Relaxed structures from a DFT study of interstitial H near the interface of amorphous HfO2 on amorphous InGa3Zn2O8

They can include metastable forms and reference structures, such as a clean host or a free molecule. Learned potentials proposed many of the starting structures, and made any amorphous part.

A periodic cell (Ga30HHf40In10O160Zn20, charge +1), relaxed in r2SCAN:
261
Lattice="11 0 0 0 11 0 0 0 25.96" pbc="T T T"
O 6.227 8.446 0.03
Ga 0.869 4.844 0.146
O 0.688 1.331 0.4
Ga 1.783 9.381 0.543
O 4.285 0.029 0.669
O 4.5 5.768 0.757
O 10.245 5.846 0.935
O 0.446 8.12 0.867
O 3.413 8.478 0.912
Zn 4.821 1.924 0.971
In 9.821 2.316 1.041
O 7.71 9.981 1.332
Zn 7.291 0.887 1.738
O 1.811 5.483 1.66
O 7.159 5.86 1.69
Zn 7.045 7.995 1.773
In 9.789 9.779 1.811
O 6.314 2.69 2.036
H 7.731 3.457 2.028
O 1.063 10.379 1.973
Zn 5.678 4.582 2.103
Ga 4.499 9.791 2.068
Ga 1.437 1.295 2.164
O 3.174 2.058 2.187
Ga 0.502 6.755 2.245
O 0.51 2.997 2.424
O 8.658 3.675 2.388
In 3.47 6.773 2.446
O 8.978 7.761 2.363
O 9.345 0.859 2.527
Ga 8.875 5.706 2.486
Zn 2.646 3.864 2.673
O 5.219 8.097 2.86
O 5.778 0.1 2.984
O 1.709 7.81 3.155
O 4.228 4.91 3.39
O 10.565 5.729 3.504
O 3.366 10.165 3.486
Zn 4.071 1.024 3.701
Ga 1.548 9.616 3.724
Ga 0.223 4.068 3.927
O 10.326 9.574 3.958
O 1.202 0.777 4.097
Zn 8.117 2.803 4.132
O 8.191 6.018 4.285
In 10.148 0.644 4.538
In 9.024 7.945 4.518
Ga 6.746 10.666 4.461
O 1.92 4.235 4.582
Ga 5.427 7.901 4.714
O 7.091 8.899 4.689
O 3.463 6.894 4.889
O 8.086 0.922 5.007
O 10.06 3.031 4.975
O 6.653 3.555 5.055
Ga 3.487 5.049 5.177
O 3.719 1.971 5.274
Ga 7.196 5.2 5.553
O 1.625 9.301 5.586
O 5.896 6.453 5.708
O 5.885 0.229 5.983
In 1.954 1.234 6.04
Ga 2.761 8.014 6.148
Zn 5.119 2.889 6.151
O 4.574 8.686 6.348
O 9.734 7.888 6.462
O 10.85 0.3 6.571
Zn 0.049 9.265 6.723
Ga 7.451 1.029 6.844
Ga 10.398 3.392 6.799
O 4.124 4.516 6.828
Ga 4.755 10.365 7.128
O 1.04 2.675 7.253
O 10.535 5.144 7.261
O 7.94 5.164 7.265
Zn 5.656 7.217 7.424
O 3.043 10.992 7.403
O 6.327 2.302 7.573
O 9.095 2.278 7.577
Ga 9.108 6.602 7.631
O 2.013 7.439 7.721
O 8.354 10.694 7.796
Ga 9.957 0.585 8.231
O 7.408 7.619 8.231
Zn 0.909 5.871 8.293
O 5.815 10.402 8.606
In 7.69 3.588 8.684
O 0.385 9.812 8.672
Ga 4.201 4.65 8.776
O 4.538 6.641 8.881
Ga 7.455 9.384 8.878
Ga 2.201 10.323 8.914
Zn 1.736 2.67 8.987
O 3.743 2.856 9.118
Zn 5.443 1.545 9.183
O 10.202 6.882 9.211
Ga 2.847 7.377 9.457
O 6.002 4.604 9.576
O 2.359 5.454 9.588
O 3.472 9.165 9.572
O 1.913 0.784 9.938
Ga 10.719 8.68 10.038
O 9.905 0.988 10.05
O 7.167 2.027 10.084
O 8.946 9.303 10.149
In 6.311 6.618 10.205
O 8.861 4.147 10.438
O 6.42 8.813 10.486
O 1.342 7.832 10.604
O 1.127 3.14 10.739
Ga 9.548 5.86 10.686
Ga 4.867 9.879 10.691
O 4.797 0.699 10.759
Ga 8.299 0.914 11.02
Zn 0.492 0.443 11.157
In 3.273 1.997 11.193
O 8.137 6.841 11.191
Ga 1.838 4.798 11.415
Zn 7.208 3.455 11.549
O 3.543 4.024 11.664
O 10.972 5.316 11.687
Ga 7.946 8.786 11.707
O 5.053 6.686 11.868
O 0.092 9.601 11.862
In 10.26 3.139 12.023
O 7.678 10.663 12.213
O 4.526 9.376 12.404
O 8.333 2.093 12.501
Ga 4.716 5.061 12.532
Ga 1.138 8.034 12.504
O 10.954 1.287 12.818
O 2.109 6.317 12.821
O 2.772 0.921 12.903
O 6.237 4.141 12.965
Zn 5.684 8.047 13.203
O 1.281 3.711 13.314
O 10.583 7.4 13.4
O 7.589 8.222 13.397
Zn 10.365 10.401 13.471
Zn 3.447 10.223 13.635
O 9.703 4.194 13.812
Hf 0.247 5.514 13.872
Hf 7.402 0.8 14.089
Hf 1.542 1.927 14.102
O 2.103 8.617 14.064
O 4.298 5.236 14.379
Zn 8.914 7.422 14.549
O 5.713 2.027 14.697
Hf 3.176 6.92 14.716
O 8.919 10.674 14.733
Hf 5.759 4.021 15.036
O 4.914 7.939 14.978
O 0.543 10.825 15.046
O 8.444 2.133 15.337
O 6.116 10.615 15.264
O 1.66 5.66 15.368
O 3.005 2.422 15.492
O 3.299 10.571 15.529
O 7.349 5.062 15.588
O 10.075 5.949 15.615
O 0.354 2.237 15.739
Hf 9.149 4.072 15.818
Hf 9.931 0.857 16.1
Hf 4.594 0.988 16.108
O 7.942 7.864 16.173
Hf 1.558 9.47 16.151
Hf 6.166 8.865 16.423
O 2.688 7.674 16.603
O 10.987 8.117 16.696
O 5.41 3.965 17.019
Hf 1.821 3.004 17.143
O 10.962 4.136 17.074
Hf 0.688 6.219 17.08
O 10.132 10.391 17.491
O 5.95 1.222 17.599
O 5.474 7.199 17.556
O 8.444 4.287 17.729
Hf 9.136 8.503 17.738
Hf 6.858 5.646 17.791
O 9.514 1.847 17.876
O 3.496 1.888 17.883
O 4.941 9.73 17.916
O 7.498 9.717 17.883
O 2.15 10.095 17.895
O 2.19 4.835 18.015
Hf 3.683 8.095 18.428
O 1.044 1.789 18.549
O 8.24 6.861 18.695
Hf 5.279 2.859 18.782
Hf 10.054 3.662 18.907
O 10.755 5.781 18.915
O 1.654 7.526 18.988
Hf 10.066 0.428 19.243
Hf 6.406 10.95 19.197
Hf 2.676 0.51 19.305
O 6.087 4.783 19.415
O 10.135 8.454 19.543
O 3.838 6.472 19.669
O 6.916 2.114 19.784
Hf 1.783 5.632 19.917
O 4.631 0.944 19.984
O 3.257 9.434 20.091
O 8.354 10.82 20.111
O 0.771 10.807 20.179
O 0.736 3.908 20.326
O 8.872 4.547 20.294
O 9.861 2.092 20.45
O 4.188 3.456 20.415
Hf 9.462 6.524 20.45
Hf 0.968 8.788 20.503
O 6.131 9.752 20.908
O 2.372 1.603 21.126
Hf 4.747 5.338 21.158
Hf 7.602 3.275 21.267
O 0.403 6.807 21.275
O 8.053 7.704 21.331
Hf 0.566 2.285 21.509
O 2.662 5.611 21.743
Hf 8.079 9.651 21.799
Hf 4.37 9.058 21.855
O 10.252 9.481 21.926
Hf 4.221 2.014 21.971
O 6.639 4.922 21.983
O 5.286 7.192 22.016
O 2.277 8.458 22.147
O 6.233 2.152 22.5
O 9.132 5.748 22.529
O 4.253 10.973 22.523
O 8.711 2.799 22.91
O 4.237 3.978 22.877
Hf 7.221 6.705 22.951
O 0.506 3.464 23.12
Hf 1.629 6.782 23.061
O 0.426 0.937 23.226
O 7.133 8.752 23.473
O 8.653 10.776 23.487
Hf 10.645 10.162 23.722
Hf 9.685 4.339 23.826
O 3.185 1.721 24.005
O 0.332 8.221 23.975
O 4.25 8.932 24.016
Hf 7.117 2.215 24.387
O 3.08 6.364 24.416
O 0.295 5.795 24.507
O 5.768 5.98 24.471
Hf 1.304 2.16 24.648
Hf 3.94 10.872 24.554
O 6.082 0.337 24.707
Hf 4.142 4.488 24.749
O 8.397 6.737 24.779
O 8.039 3.973 25.012
O 1.924 10.329 24.957
Hf 7.489 9.958 25.142
O 5.433 3.026 25.353
Hf 10.171 7.367 25.374
Hf 4.603 7.467 25.354
O 10.681 3.482 25.519
O 2.337 3.819 25.46
O 9.595 9.443 25.501
Zn 7.197 5.507 25.781
O 8.237 1.305 25.89

A periodic cell (Ga30HHf40In10O160Zn20, charge +1), relaxed in r2SCAN:
261
Lattice="11 0 0 0 11 0 0 0 25.96" pbc="T T T"
Ga 0.87 4.843 0.193
H 8.042 3.759 0.32
O 0.704 1.33 0.394
Ga 1.814 9.342 0.553
O 4.276 10.969 0.647
O 4.544 5.723 0.709
O 0.571 8.006 0.786
O 10.27 5.827 0.948
O 3.461 8.446 0.9
Zn 4.751 1.868 0.991
In 9.856 2.329 1.142
O 7.662 9.941 1.314
Zn 7.275 0.844 1.703
O 1.844 5.477 1.682
O 7.184 5.876 1.744
Zn 7.074 7.991 1.863
In 9.769 9.787 1.853
O 1.024 10.338 1.937
O 6.207 2.615 2.108
Zn 5.72 4.567 2.077
Ga 4.494 9.773 2.098
Ga 1.453 1.255 2.171
O 3.18 2.015 2.206
Ga 0.514 6.75 2.264
O 9.057 7.779 2.34
O 0.599 2.988 2.428
O 8.814 3.685 2.4
O 9.328 0.808 2.498
Ga 8.913 5.57 2.522
In 3.476 6.756 2.455
Zn 2.665 3.831 2.71
O 5.221 8.081 2.861
O 5.771 0.051 2.988
O 1.709 7.834 3.148
O 4.261 4.908 3.37
O 10.603 5.745 3.542
O 3.326 10.165 3.466
Zn 7.55 2.851 3.597
Zn 4.08 0.991 3.74
Ga 1.491 9.635 3.745
Ga 0.228 4.053 3.932
O 10.324 9.616 4.002
O 1.18 0.731 4.079
O 8.208 6.009 4.283
In 10.095 0.774 4.535
In 9.076 7.919 4.504
Ga 6.761 10.632 4.469
O 1.949 4.267 4.575
O 7.113 8.859 4.648
Ga 5.442 7.869 4.719
O 8.027 0.96 4.936
O 3.487 6.903 4.872
O 10.228 2.967 5.026
O 6.605 3.539 5.071
Ga 3.516 5.056 5.173
O 3.69 1.957 5.286
Ga 7.229 5.162 5.544
O 1.632 9.303 5.602
O 5.911 6.415 5.704
O 5.879 0.213 5.974
In 1.918 1.212 6.04
Ga 2.773 8.014 6.142
Zn 5.076 2.884 6.18
O 4.592 8.673 6.348
O 9.749 7.881 6.461
O 10.832 0.313 6.562
Zn 0.028 9.297 6.7
Ga 7.465 1.085 6.772
Ga 10.442 3.385 6.809
O 4.112 4.525 6.844
Ga 4.756 10.36 7.126
O 1.065 2.648 7.304
O 10.541 5.135 7.291
O 7.942 5.17 7.267
Zn 5.676 7.192 7.415
O 3.045 10.99 7.405
O 6.325 2.307 7.569
O 9.097 2.293 7.57
Ga 9.123 6.599 7.627
O 2.042 7.423 7.716
O 8.332 10.73 7.772
Ga 9.941 0.607 8.221
O 7.417 7.63 8.229
Zn 0.93 5.873 8.286
O 5.8 10.4 8.618
In 7.701 3.59 8.678
O 0.394 9.822 8.663
Ga 4.218 4.654 8.788
O 4.557 6.64 8.884
Ga 7.457 9.404 8.857
Ga 2.206 10.325 8.916
Zn 1.769 2.657 9.019
O 3.774 2.858 9.139
Zn 5.471 1.525 9.178
O 10.211 6.895 9.209
Ga 2.862 7.381 9.455
O 6.023 4.609 9.595
O 2.374 5.46 9.598
O 3.479 9.166 9.574
O 1.95 0.773 9.972
O 9.918 1.003 10.048
Ga 10.723 8.691 10.021
O 7.183 2.034 10.083
O 8.95 9.326 10.13
In 6.335 6.633 10.195
O 8.873 4.154 10.441
O 6.434 8.823 10.485
O 1.347 7.847 10.598
Ga 9.563 5.867 10.677
Ga 4.878 9.882 10.681
O 4.841 0.704 10.781
O 1.139 3.141 10.761
Ga 8.312 0.921 11.017
Zn 0.5 0.455 11.159
In 3.317 1.999 11.204
O 8.158 6.854 11.19
Ga 1.85 4.808 11.411
Zn 7.214 3.465 11.541
O 3.549 4.03 11.677
O 10.986 5.326 11.683
Ga 7.96 8.798 11.692
O 5.076 6.697 11.862
O 0.087 9.615 11.856
In 10.27 3.142 12.011
O 7.703 10.673 12.218
O 4.525 9.379 12.397
O 8.343 2.101 12.502
Ga 4.734 5.073 12.517
Ga 1.144 8.057 12.492
O 10.98 1.299 12.836
O 2.113 6.337 12.816
O 2.813 0.953 12.931
O 6.237 4.132 12.969
Zn 5.694 8.061 13.196
O 1.292 3.736 13.334
O 10.591 7.423 13.395
O 7.596 8.242 13.386
Zn 10.357 10.41 13.468
Zn 3.464 10.236 13.635
O 9.709 4.204 13.798
Hf 0.247 5.535 13.858
Hf 7.414 0.815 14.084
Hf 1.568 1.96 14.102
O 2.111 8.636 14.058
O 4.288 5.252 14.361
Zn 8.925 7.466 14.537
O 5.727 2.03 14.697
Hf 3.177 6.935 14.7
O 8.911 10.681 14.746
Hf 5.722 4.023 15.03
O 4.914 7.956 14.972
O 0.501 10.776 15.06
O 8.472 2.147 15.338
O 6.115 10.627 15.275
O 1.653 5.686 15.357
O 3.042 2.47 15.499
O 3.292 10.6 15.53
O 7.307 5.083 15.576
O 10.06 5.974 15.6
O 0.424 2.166 15.78
Hf 9.111 4.112 15.783
Hf 9.933 0.852 16.114
Hf 4.599 1.004 16.109
Hf 1.567 9.471 16.143
O 7.941 7.898 16.158
Hf 6.16 8.876 16.421
O 2.693 7.68 16.598
O 10.983 8.129 16.703
O 5.4 3.94 17.016
O 10.939 4.126 17.033
Hf 0.671 6.223 17.059
Hf 1.822 2.999 17.153
O 5.461 7.196 17.546
O 10.097 10.402 17.528
O 5.942 1.215 17.621
O 8.423 4.28 17.699
Hf 9.127 8.509 17.738
Hf 6.835 5.643 17.78
O 9.5 1.842 17.906
O 3.48 1.879 17.894
O 4.933 9.721 17.936
O 7.479 9.708 17.909
O 2.135 10.114 17.894
O 2.168 4.837 18.007
Hf 3.676 8.089 18.42
O 1.019 1.818 18.597
O 8.23 6.854 18.668
Hf 5.272 2.857 18.791
Hf 10.031 3.656 18.875
O 10.741 5.772 18.887
O 1.642 7.526 18.976
Hf 6.387 10.939 19.213
Hf 10.05 0.435 19.272
Hf 2.649 0.513 19.315
O 6.03 4.802 19.392
O 10.127 8.442 19.545
O 3.817 6.47 19.671
O 6.9 2.118 19.814
Hf 1.771 5.635 19.904
O 4.609 0.933 20
O 3.238 9.422 20.092
O 8.339 10.816 20.132
O 8.815 4.524 20.231
O 0.759 10.796 20.18
O 0.695 3.928 20.326
O 4.159 3.444 20.41
Hf 9.462 6.496 20.409
O 9.797 2.103 20.529
Hf 0.963 8.778 20.497
O 6.131 9.747 20.948
O 2.338 1.617 21.145
Hf 4.734 5.316 21.14
Hf 7.649 3.229 21.304
O 0.404 6.803 21.258
O 8.053 7.684 21.294
Hf 0.539 2.332 21.524
O 2.649 5.583 21.737
Hf 4.358 9.043 21.843
Hf 8.094 9.626 21.803
O 6.635 4.873 21.949
O 10.247 9.495 21.927
Hf 4.2 1.998 21.965
O 5.305 7.176 21.983
O 2.275 8.441 22.158
O 9.157 5.674 22.421
O 6.223 2.089 22.501
O 4.196 10.955 22.517
O 4.243 3.954 22.881
Hf 7.232 6.65 22.875
O 8.584 2.912 23.119
O 0.404 3.51 23.132
Hf 1.623 6.76 23.051
O 0.396 0.952 23.238
O 7.24 8.652 23.504
O 8.643 10.755 23.508
Hf 10.642 10.157 23.73
Hf 9.654 4.453 23.923
O 0.283 8.194 23.94
O 3.135 1.708 24.013
O 4.3 8.923 24.008
Hf 7.022 2.114 24.418
O 5.773 5.956 24.401
O 3.1 6.356 24.394
O 0.325 5.793 24.525
Hf 3.878 10.855 24.543
O 6.069 0.265 24.682
Hf 1.252 2.193 24.653
O 8.537 6.428 24.671
Hf 4.135 4.471 24.756
O 1.908 10.257 24.938
Hf 7.489 9.897 25.149
O 7.927 3.951 25.333
Hf 4.605 7.455 25.334
O 5.378 2.949 25.372
O 2.318 3.831 25.447
Hf 10.195 7.364 25.396
O 9.587 9.394 25.523
O 10.645 3.49 25.551
Zn 7.089 5.796 25.825
O 8.207 1.302 25.907
O 6.352 8.251 25.956

A periodic cell (Ga30HHf40In10O160Zn20, net moment 1 μB), relaxed in r2SCAN:
261
Lattice="11 0 0 0 11 0 0 0 25.96" pbc="T T T"
Ga 0.866 4.793 0.243
O 0.614 1.323 0.345
Ga 1.821 9.296 0.53
O 4.276 10.962 0.629
H 7.243 3.26 0.718
O 4.532 5.686 0.704
O 0.638 7.907 0.69
O 3.481 8.424 0.878
Zn 4.749 1.854 1.033
O 10.29 5.774 0.954
In 9.689 2.476 1.074
O 7.688 9.858 1.381
Zn 7.304 0.767 1.748
O 1.844 5.48 1.705
O 7.198 5.888 1.75
Zn 7.1 7.944 1.841
In 9.788 9.816 1.838
O 1.005 10.317 1.882
O 6.303 2.676 2.012
Ga 1.374 1.282 2.1
Ga 4.494 9.757 2.073
O 3.14 2.007 2.175
Zn 5.7 4.638 2.164
O 0.571 3.039 2.324
Ga 0.472 6.757 2.259
O 9.162 7.746 2.325
O 9.314 0.876 2.429
In 3.434 6.772 2.48
O 8.92 3.713 2.634
Ga 8.903 5.592 2.588
Zn 2.64 3.822 2.716
O 5.214 8.068 2.853
O 5.747 0.085 2.961
O 1.663 7.874 3.11
O 4.22 4.913 3.388
O 3.318 10.141 3.439
O 10.602 5.774 3.581
Zn 3.987 0.968 3.73
Zn 7.555 2.819 3.654
Ga 1.47 9.667 3.723
Ga 0.157 4.039 3.871
O 1.163 0.753 4.015
O 10.297 9.673 3.981
O 8.167 6.082 4.307
In 10.073 0.808 4.506
In 9.081 7.967 4.502
Ga 6.731 10.666 4.457
O 1.894 4.217 4.561
O 7.107 8.897 4.634
Ga 5.449 7.903 4.71
O 7.994 1.019 4.904
O 3.405 6.892 4.869
O 10.253 2.948 5.041
O 6.534 3.596 5.039
Ga 3.431 5.051 5.185
O 3.67 1.956 5.275
Ga 7.184 5.2 5.546
O 1.608 9.335 5.582
O 5.857 6.445 5.708
O 5.871 0.237 5.973
In 1.877 1.253 6.024
Ga 2.74 8.036 6.128
Zn 5.045 2.907 6.171
O 4.561 8.703 6.322
O 10.815 0.346 6.547
O 9.737 7.923 6.467
Zn 0.017 9.338 6.701
Ga 7.454 1.117 6.767
Ga 10.44 3.413 6.81
O 4.058 4.529 6.853
Ga 4.728 10.389 7.112
O 1.054 2.678 7.327
O 7.912 5.201 7.264
O 10.518 5.168 7.285
O 3.02 0.026 7.402
Zn 5.642 7.242 7.412
O 6.307 2.339 7.56
O 9.084 2.325 7.572
Ga 9.109 6.623 7.615
O 2.021 7.46 7.72
O 8.32 10.767 7.777
Ga 9.935 0.644 8.222
O 7.393 7.659 8.229
Zn 0.917 5.901 8.271
O 5.774 10.419 8.61
In 7.686 3.619 8.674
O 0.378 9.861 8.67
Ga 4.2 4.671 8.787
Ga 7.441 9.436 8.849
O 4.54 6.662 8.887
Ga 2.194 10.356 8.914
Zn 1.76 2.666 9.036
Zn 5.464 1.533 9.168
O 3.766 2.871 9.156
O 10.197 6.92 9.209
Ga 2.846 7.407 9.452
O 6.006 4.627 9.612
O 2.357 5.482 9.6
O 3.462 9.192 9.582
O 1.954 0.789 10.002
Ga 10.708 8.711 10.011
O 9.912 1.039 10.064
O 7.174 2.054 10.08
O 8.937 9.359 10.131
In 6.331 6.659 10.178
O 8.864 4.171 10.454
O 6.422 8.85 10.488
O 1.332 7.87 10.603
Ga 9.556 5.887 10.673
Ga 4.862 9.902 10.681
O 4.858 0.722 10.796
O 1.128 3.16 10.781
Ga 8.296 0.935 11.012
Zn 0.487 0.476 11.171
In 3.333 2.019 11.206
O 8.152 6.877 11.193
Ga 1.841 4.836 11.402
Zn 7.204 3.482 11.535
O 3.537 4.054 11.687
O 10.976 5.351 11.693
Ga 7.95 8.818 11.685
O 5.087 6.712 11.866
O 0.077 9.637 11.867
In 10.261 3.149 12.003
O 7.694 10.693 12.228
O 4.503 9.391 12.399
O 8.338 2.112 12.508
Ga 4.743 5.087 12.507
Ga 1.137 8.084 12.492
O 2.105 6.366 12.818
O 0.003 1.323 12.873
O 2.848 0.997 12.958
O 6.227 4.126 12.98
Zn 5.687 8.082 13.189
O 1.306 3.775 13.355
O 10.592 7.448 13.416
O 7.585 8.269 13.383
Zn 10.351 10.424 13.473
Zn 3.463 10.26 13.645
O 9.714 4.208 13.803
Hf 0.241 5.553 13.86
Hf 7.424 0.829 14.08
Hf 1.601 2.011 14.106
O 2.115 8.655 14.065
O 4.282 5.264 14.355
Zn 8.93 7.509 14.518
O 5.745 2.032 14.706
Hf 3.174 6.944 14.688
O 8.899 10.684 14.757
Hf 5.693 4.021 15.033
O 4.913 7.965 14.971
O 0.459 10.716 15.085
O 8.506 2.152 15.345
O 6.111 10.63 15.283
O 1.653 5.702 15.354
O 3.085 2.517 15.517
O 3.281 10.631 15.544
O 7.284 5.08 15.584
O 10.06 5.977 15.613
O 0.496 2.098 15.817
Hf 9.098 4.13 15.778
Hf 9.944 0.841 16.122
Hf 4.618 1.008 16.119
O 7.945 7.913 16.137
Hf 1.575 9.458 16.142
Hf 6.158 8.875 16.414
O 2.706 7.673 16.597
O 10.993 8.119 16.714
O 5.406 3.916 17.028
O 10.945 4.097 17.022
Hf 0.681 6.212 17.062
Hf 1.842 2.981 17.179
O 5.465 7.184 17.543
O 10.075 10.392 17.542
O 5.966 1.198 17.634
O 8.422 4.265 17.702
Hf 9.128 8.496 17.723
Hf 6.827 5.626 17.78
O 3.496 1.849 17.905
O 9.517 1.824 17.927
O 4.928 9.711 17.94
O 7.472 9.681 17.919
O 2.118 10.091 17.909
O 2.178 4.827 18.01
Hf 3.683 8.069 18.423
O 1.038 1.81 18.648
O 8.24 6.837 18.64
Hf 5.296 2.838 18.809
Hf 10.031 3.644 18.876
O 10.748 5.747 18.881
O 1.653 7.502 18.969
Hf 6.397 10.912 19.228
Hf 10.044 0.412 19.288
Hf 2.684 0.474 19.317
O 6.019 4.8 19.39
O 10.136 8.431 19.535
O 3.834 6.471 19.701
O 6.927 2.115 19.828
Hf 1.78 5.619 19.916
O 4.647 0.904 20
O 3.246 9.401 20.093
O 8.341 10.787 20.144
O 8.82 4.503 20.241
O 0.764 10.802 20.208
O 0.706 3.904 20.319
O 4.188 3.413 20.432
Hf 9.471 6.499 20.383
Hf 0.975 8.765 20.494
O 9.782 2.082 20.564
O 6.144 9.707 20.97
O 2.404 1.567 21.129
Hf 4.759 5.292 21.159
O 0.44 6.793 21.24
Hf 7.688 3.18 21.34
O 8.022 7.638 21.264
Hf 0.6 2.25 21.456
O 2.665 5.556 21.743
Hf 8.115 9.566 21.809
O 6.672 4.831 21.939
Hf 4.374 9.001 21.858
O 10.265 9.457 21.909
Hf 4.237 1.968 21.99
O 5.338 7.128 22.04
O 2.283 8.442 22.162
O 9.238 5.728 22.361
O 6.265 2.042 22.498
O 4.197 10.911 22.502
O 4.274 3.93 22.895
Hf 7.28 6.584 22.904
O 0.51 3.479 23.042
Hf 1.67 6.757 23.061
O 0.383 0.933 23.2
O 8.534 3.011 23.274
O 8.667 10.72 23.482
O 7.4 8.549 23.559
Hf 10.651 10.119 23.727
Hf 9.857 4.468 23.764
O 0.243 8.138 23.906
O 3.126 1.658 23.984
O 4.312 8.871 24.005
O 3.164 6.325 24.363
Hf 7 2.033 24.46
O 0.405 5.772 24.527
O 5.872 5.878 24.464
Hf 3.883 10.803 24.533
O 6.034 0.18 24.601
Hf 1.251 2.147 24.635
O 8.617 6.113 24.685
Hf 4.129 4.437 24.781
O 1.884 10.222 24.91
Hf 7.518 9.907 25.189
O 5.313 2.851 25.337
Hf 10.188 7.309 25.394
Hf 4.68 7.399 25.355
O 10.621 3.487 25.468
O 2.306 3.788 25.45
O 9.604 9.335 25.522
O 8.137 0.999 25.839
O 7.786 3.536 25.883
Zn 7.21 5.439 25.851
O 6.35 8.299 25.954
